Relaxed structures: P-3m1 MgBr2(0001) on I-42d CuGaSe2(101)

8 cells of MgBr2(0001) on 3 of CuGaSe2(101), with [1-100] along [11-1]; the film is strained by +2.6% and −0.1% in the plane and −0.3% along its normal. The learned potential PET-MAD placed the film on the substrate, for up to three pairs of terminations. DFT then relaxed up to 6 Å on each side of the interface, with the rest of the substrate held and the rest of the film rigid, and the same atoms of each slab alone.

The interface (48 Br, 30 Cu, 30 Ga, 24 Mg and 60 Se atoms), relaxed in r2SCAN+rVV10:
192
Lattice="-2.7971 6.1885 0 -13.9858 -6.1885 0 0 0 56" pbc="T T F"
Se -15.368 -0.883 6.825
Se -9.774 -0.883 6.825
Se -4.179 -0.883 6.825
Se -12.672 -3.274 7.836
Se -9.874 2.914 7.836
Se -4.28 2.914 7.836
Ga -14.379 0.838 8.014
Ga -8.784 0.838 8.014
Ga -3.19 0.838 8.014
Ga -11.201 -1.532 8.61
Ga -5.606 -1.532 8.61
Ga -2.809 4.657 8.61
Se -12.502 0.423 9.389
Se -6.907 0.423 9.389
Se -1.313 0.423 9.389
Cu -13.873 -3.852 9.83
Cu -11.076 2.336 9.83
Cu -5.482 2.336 9.83
Se -15.382 -2.083 10.527
Se -9.787 -2.083 10.527
Se -6.99 4.105 10.527
Cu -14.018 -0.21 11.142
Cu -8.424 -0.21 11.142
Cu -2.829 -0.21 11.142
Se -12.592 -4.522 11.761
Se -9.795 1.666 11.761
Se -4.201 1.666 11.761
Ga -11.189 -2.662 12.402
Ga -8.392 3.527 12.402
Ga -2.797 3.527 12.402
Se -12.609 -0.798 13.025
Se -7.015 -0.798 13.025
Se -4.217 5.39 13.025
Ga -13.986 -5.124 13.649
Ga -11.189 1.065 13.649
Ga -5.594 1.065 13.649
Se -9.79 -3.251 14.292
Se -6.993 2.938 14.292
Se -1.399 2.938 14.292
Cu -13.986 -1.397 14.897
Cu -8.392 -1.397 14.897
Cu -5.594 4.791 14.897
Se -15.363 0.466 15.521
Se -9.768 0.466 15.521
Se -4.174 0.466 15.521
Cu -11.189 -3.859 16.144
Cu -8.392 2.329 16.144
Cu -2.797 2.329 16.144
Se -12.587 -2.006 16.749
Se -6.993 -2.006 16.749
Se -4.196 4.183 16.749
Ga -11.189 -0.133 17.392
Ga -5.594 -0.133 17.392
Ga -2.797 6.055 17.392
Se -12.609 1.73 18.016
Se -7.014 1.73 18.016
Se -1.42 1.73 18.016
Ga -13.986 -2.595 18.64
Ga -8.392 -2.595 18.64
Ga -5.594 3.593 18.64
Se -15.384 -0.722 19.283
Se -9.79 -0.722 19.283
Se -4.196 -0.722 19.283
Cu -13.986 1.131 19.887
Cu -8.392 1.131 19.887
Cu -2.797 1.131 19.887
Se -12.566 -3.194 20.511
Se -9.768 2.994 20.511
Se -4.174 2.994 20.511
Cu -11.189 -1.331 21.135
Cu -5.594 -1.331 21.135
Cu -2.797 4.858 21.135
Se -12.587 0.523 21.739
Se -6.993 0.523 21.739
Se -1.399 0.523 21.739
Ga -13.986 -3.793 22.382
Ga -11.189 2.396 22.382
Ga -5.594 2.396 22.382
Se -15.406 -1.93 23.006
Se -9.812 -1.93 23.006
Se -7.014 4.259 23.006
Ga -13.986 -0.066 23.63
Ga -8.392 -0.066 23.63
Ga -2.797 -0.066 23.63
Se -12.587 -4.382 24.273
Se -9.79 1.806 24.273
Se -4.196 1.806 24.273
Cu -11.189 -2.529 24.877
Cu -8.392 3.66 24.877
Cu -2.797 3.66 24.877
Se -12.566 -0.665 25.501
Se -6.971 -0.665 25.501
Se -4.174 5.523 25.501
Cu -13.981 -4.997 26.126
Cu -11.185 1.19 26.121
Cu -5.591 1.19 26.12
Se -9.778 -3.141 26.71
Se -6.982 3.044 26.711
Se -1.388 3.049 26.714
Ga -13.974 -1.284 27.373
Ga -8.38 -1.286 27.372
Ga -5.583 4.899 27.371
Se -15.353 0.631 27.966
Se -9.769 0.623 27.962
Se -4.168 0.626 27.956
Ga -11.081 -3.725 28.679
Ga -8.289 2.445 28.675
Ga -2.696 2.452 28.677
Se -12.476 -1.775 29.239
Se -6.87 -1.781 29.23
Se -4.092 4.402 29.24
Cu -11.479 0.479 29.526
Cu -5.879 0.469 29.513
Cu -0.287 0.47 29.517
Cu -14.033 -3.107 30.199
Cu -8.429 -3.092 30.206
Cu -5.656 3.067 30.192
Se -10.153 -4.399 30.758
Se -7.373 1.742 30.751
Se -1.769 1.764 30.751
Br -10.548 -1.937 33.8
Br -7.027 -0.4 33.811
Br -10.184 1.935 33.78
Br -3.193 5.025 33.813
Br -14.002 -3.491 33.854
Br -13.694 0.335 33.87
Br -3.568 1.154 33.854
Br -6.674 3.506 33.862
Mg -13.097 -5.563 35.336
Mg -9.6 -4.003 35.276
Mg -6.109 -2.448 35.305
Mg -12.737 -1.692 35.348
Mg -2.608 -0.9 35.339
Mg -9.255 -0.136 35.267
Mg -5.76 1.414 35.333
Mg -2.264 2.968 35.304
Br -11.793 -3.747 36.805
Br -8.328 -2.197 36.767
Br -14.972 -1.436 36.818
Br -4.838 -0.646 36.817
Br -11.446 0.134 36.784
Br -1.326 0.903 36.803
Br -7.986 1.668 36.777
Br -4.466 3.226 36.812
Br -14.035 -3.44 40.051
Br -10.538 -1.893 40.051
Br -7.042 -0.345 40.051
Br -13.685 0.428 40.051
Br -3.545 1.202 40.051
Br -10.188 1.975 40.051
Br -6.692 3.522 40.051
Br -3.196 5.069 40.051
Mg -13.101 -5.502 41.534
Mg -9.605 -3.955 41.534
Mg -6.108 -2.408 41.534
Mg -12.752 -1.634 41.534
Mg -2.612 -0.861 41.534
Mg -9.255 -0.087 41.534
Mg -5.759 1.46 41.534
Mg -2.262 3.007 41.534
Br -11.819 -3.698 43.017
Br -8.323 -2.151 43.017
Br -14.966 -1.378 43.017
Br -4.827 -0.604 43.017
Br -11.47 0.169 43.017
Br -1.33 0.943 43.017
Br -7.973 1.717 43.017
Br -4.477 3.264 43.017
Br -14.031 -3.404 46.249
Br -10.535 -1.857 46.249
Br -7.038 -0.31 46.249
Br -13.681 0.463 46.249
Br -3.542 1.237 46.249
Br -10.185 2.01 46.249
Br -6.688 3.558 46.249
Br -3.192 5.105 46.249
Mg -13.1 -5.466 47.729
Mg -9.603 -3.918 47.729
Mg -6.107 -2.371 47.729
Mg -12.75 -1.598 47.729
Mg -2.611 -0.824 47.729
Mg -9.254 -0.051 47.729
Mg -5.757 1.496 47.729
Mg -2.261 3.043 47.729
Br -11.815 -3.659 49.22
Br -8.319 -2.112 49.22
Br -14.962 -1.338 49.22
Br -4.822 -0.564 49.22
Br -11.466 0.209 49.22
Br -1.326 0.983 49.22
Br -7.969 1.756 49.22
Br -4.473 3.303 49.22

The strained slab of P-3m1 MgBr2(0001) alone (48 Br and 24 Mg atoms), relaxed in r2SCAN+rVV10:
72
Lattice="-2.7971 6.1885 0 -13.9858 -6.1885 0 0 0 28.8" pbc="T T F"
Br -14.025 -3.491 6.715
Br -10.529 -1.945 6.714
Br -7.034 -0.399 6.714
Br -13.677 0.377 6.716
Br -3.537 1.15 6.715
Br -10.18 1.924 6.716
Br -6.683 3.469 6.716
Br -3.188 5.018 6.716
Mg -13.094 -5.548 8.203
Mg -9.598 -4.001 8.202
Mg -6.101 -2.454 8.204
Mg -12.744 -1.68 8.202
Mg -2.602 -0.909 8.2
Mg -9.249 -0.134 8.202
Mg -5.753 1.411 8.201
Mg -2.253 2.959 8.203
Br -11.81 -3.743 9.682
Br -8.314 -2.197 9.682
Br -14.955 -1.423 9.682
Br -4.815 -0.652 9.682
Br -11.46 0.125 9.682
Br -1.319 0.896 9.684
Br -7.964 1.669 9.684
Br -4.467 3.215 9.681
Br -14.032 -3.461 12.917
Br -10.536 -1.914 12.917
Br -7.039 -0.367 12.917
Br -13.683 0.406 12.917
Br -3.543 1.18 12.917
Br -10.186 1.954 12.917
Br -6.69 3.501 12.917
Br -3.193 5.048 12.917
Mg -13.099 -5.524 14.4
Mg -9.602 -3.977 14.4
Mg -6.106 -2.43 14.4
Mg -12.749 -1.656 14.4
Mg -2.61 -0.883 14.4
Mg -9.253 -0.109 14.4
Mg -5.756 1.438 14.4
Mg -2.26 2.985 14.4
Br -11.817 -3.72 15.883
Br -8.321 -2.173 15.883
Br -14.964 -1.399 15.883
Br -4.824 -0.626 15.883
Br -11.468 0.148 15.883
Br -1.328 0.921 15.883
Br -7.971 1.695 15.883
Br -4.475 3.242 15.883
Br -14.029 -3.426 19.115
Br -10.532 -1.879 19.115
Br -7.036 -0.332 19.115
Br -13.679 0.442 19.115
Br -3.539 1.215 19.115
Br -10.183 1.989 19.115
Br -6.686 3.536 19.115
Br -3.19 5.083 19.115
Mg -13.098 -5.487 20.595
Mg -9.601 -3.94 20.595
Mg -6.105 -2.393 20.595
Mg -12.748 -1.619 20.595
Mg -2.608 -0.846 20.595
Mg -9.252 -0.072 20.595
Mg -5.755 1.475 20.595
Mg -2.259 3.022 20.595
Br -11.813 -3.68 22.086
Br -8.316 -2.133 22.086
Br -14.96 -1.36 22.086
Br -4.82 -0.586 22.086
Br -11.463 0.187 22.086
Br -1.324 0.961 22.086
Br -7.967 1.734 22.086
Br -4.47 3.282 22.086

The interface (48 Br, 30 Cu, 30 Ga, 24 Mg and 60 Se atoms), relaxed in r2SCAN+rVV10:
192
Lattice="-2.7971 6.1885 0 -13.9858 -6.1885 0 0 0 56" pbc="T T F"
Se -12.968 1.667 6.818
Se -7.374 1.667 6.818
Se -1.78 1.667 6.818
Cu -14.066 -5.806 7.508
Cu -11.269 0.382 7.508
Cu -5.675 0.382 7.508
Cu -14.308 -3.24 8.103
Cu -8.714 -3.24 8.103
Cu -5.917 2.949 8.103
Se -15.28 -0.962 8.401
Se -9.686 -0.962 8.401
Se -4.092 -0.962 8.401
Ga -13.901 1.01 8.909
Ga -8.307 1.01 8.909
Ga -2.712 1.01 8.909
Se -12.566 -3.348 9.654
Se -9.768 2.841 9.654
Se -4.174 2.84 9.654
Ga -11.184 -1.436 10.251
Ga -5.59 -1.436 10.251
Ga -2.793 4.752 10.251
Se -12.591 0.419 10.889
Se -6.996 0.419 10.889
Se -1.402 0.419 10.889
Cu -13.991 -3.923 11.493
Cu -11.194 2.265 11.493
Cu -5.6 2.265 11.493
Se -15.363 -2.063 12.116
Se -9.768 -2.063 12.116
Se -6.971 4.126 12.116
Cu -13.986 -0.2 12.74
Cu -8.392 -0.199 12.74
Cu -2.797 -0.199 12.74
Se -12.587 -4.535 13.345
Se -9.79 1.654 13.345
Se -4.196 1.654 13.345
Ga -11.189 -2.662 13.988
Ga -8.392 3.527 13.988
Ga -2.797 3.527 13.988
Se -12.609 -0.798 14.611
Se -7.015 -0.798 14.611
Se -4.217 5.39 14.611
Ga -13.986 -5.124 15.235
Ga -11.189 1.065 15.235
Ga -5.594 1.065 15.235
Se -9.79 -3.251 15.878
Se -6.993 2.938 15.878
Se -1.399 2.938 15.878
Cu -13.986 -1.397 16.483
Cu -8.392 -1.397 16.483
Cu -5.594 4.791 16.483
Se -15.363 0.466 17.106
Se -9.768 0.466 17.106
Se -4.174 0.466 17.106
Cu -11.189 -3.859 17.73
Cu -8.392 2.329 17.73
Cu -2.797 2.329 17.73
Se -12.587 -2.006 18.335
Se -6.993 -2.006 18.335
Se -4.196 4.183 18.335
Ga -11.189 -0.133 18.978
Ga -5.594 -0.133 18.978
Ga -2.797 6.055 18.978
Se -12.609 1.73 19.602
Se -7.014 1.73 19.602
Se -1.42 1.73 19.602
Ga -13.986 -2.595 20.225
Ga -8.392 -2.595 20.225
Ga -5.594 3.593 20.225
Se -15.384 -0.722 20.868
Se -9.79 -0.722 20.868
Se -4.196 -0.722 20.868
Cu -13.986 1.131 21.473
Cu -8.392 1.131 21.473
Cu -2.797 1.131 21.473
Se -12.566 -3.194 22.097
Se -9.768 2.994 22.097
Se -4.174 2.994 22.097
Cu -11.189 -1.331 22.721
Cu -5.594 -1.331 22.721
Cu -2.797 4.858 22.721
Se -12.587 0.523 23.325
Se -6.993 0.523 23.325
Se -1.399 0.523 23.325
Ga -13.986 -3.793 23.968
Ga -11.189 2.396 23.968
Ga -5.594 2.396 23.968
Se -15.406 -1.93 24.592
Se -9.812 -1.93 24.592
Se -7.014 4.259 24.592
Ga -13.986 -0.066 25.216
Ga -8.392 -0.066 25.216
Ga -2.797 -0.066 25.216
Se -12.586 -4.391 25.864
Se -9.788 1.797 25.863
Se -4.191 1.8 25.864
Cu -11.197 -2.524 26.482
Cu -8.399 3.662 26.481
Cu -2.8 3.666 26.488
Se -6.978 -0.652 27.085
Se -12.574 -0.649 27.083
Se -4.181 5.54 27.087
Cu -13.87 -5.069 27.795
Cu -11.069 1.111 27.793
Cu -5.477 1.113 27.79
Se -15.271 -3.15 28.235
Se -9.684 -3.164 28.223
Se -6.89 3.025 28.227
Ga -13.986 -1.176 28.997
Ga -8.391 -1.202 28.989
Ga -2.799 -1.201 28.991
Ga -11.562 -3.559 29.589
Ga -8.773 2.601 29.58
Ga -3.172 2.607 29.581
Se -9.863 0.531 29.778
Se -4.27 0.537 29.775
Se -15.46 0.56 29.788
Se -12.51 -1.791 30.741
Se -4.145 4.348 30.746
Se -6.968 -1.866 30.76
Br -9.903 -1.744 33.788
Br -13.066 0.577 33.797
Br -2.914 1.36 33.819
Br -9.542 2.115 33.822
Br -13.42 -3.334 33.873
Br -6.4 -0.166 33.855
Br -6.086 3.678 33.851
Br -2.545 5.218 33.865
Mg -12.466 -5.36 35.347
Mg -8.975 -3.806 35.273
Mg -5.479 -2.256 35.332
Mg -12.117 -1.49 35.278
Mg -1.985 -0.704 35.317
Mg -8.624 0.066 35.308
Mg -5.134 1.623 35.333
Mg -1.632 3.15 35.344
Br -11.168 -3.541 36.786
Br -7.703 -2.003 36.783
Br -14.312 -1.224 36.806
Br -4.195 -0.438 36.81
Br -10.846 0.318 36.768
Br -0.712 1.086 36.826
Br -7.355 1.872 36.819
Br -3.851 3.42 36.81
Br -13.419 -3.242 40.051
Br -9.922 -1.695 40.051
Br -6.426 -0.148 40.051
Br -13.069 0.625 40.051
Br -2.93 1.399 40.051
Br -9.573 2.172 40.051
Br -6.076 3.72 40.051
Br -2.58 5.267 40.051
Mg -12.486 -5.305 41.534
Mg -8.989 -3.758 41.534
Mg -5.493 -2.211 41.534
Mg -12.136 -1.437 41.534
Mg -1.996 -0.664 41.534
Mg -8.64 0.11 41.534
Mg -5.143 1.657 41.534
Mg -1.647 3.204 41.534
Br -11.204 -3.501 43.018
Br -7.708 -1.954 43.018
Br -14.351 -1.18 43.018
Br -4.211 -0.407 43.018
Br -10.854 0.367 43.018
Br -0.715 1.14 43.018
Br -7.358 1.914 43.018
Br -3.861 3.461 43.018
Br -13.415 -3.207 46.249
Br -9.919 -1.66 46.249
Br -6.423 -0.113 46.249
Br -13.066 0.661 46.249
Br -2.926 1.434 46.249
Br -9.569 2.208 46.249
Br -6.073 3.755 46.249
Br -2.576 5.302 46.249
Mg -12.484 -5.268 47.729
Mg -8.988 -3.721 47.729
Mg -5.491 -2.174 47.729
Mg -12.135 -1.401 47.729
Mg -1.995 -0.627 47.729
Mg -8.638 0.146 47.729
Mg -5.142 1.694 47.729
Mg -1.645 3.241 47.729
Br -11.2 -3.462 49.221
Br -7.703 -1.914 49.221
Br -14.346 -1.141 49.221
Br -4.207 -0.367 49.221
Br -10.85 0.406 49.221
Br -0.71 1.18 49.221
Br -7.354 1.953 49.221
Br -3.857 3.501 49.221
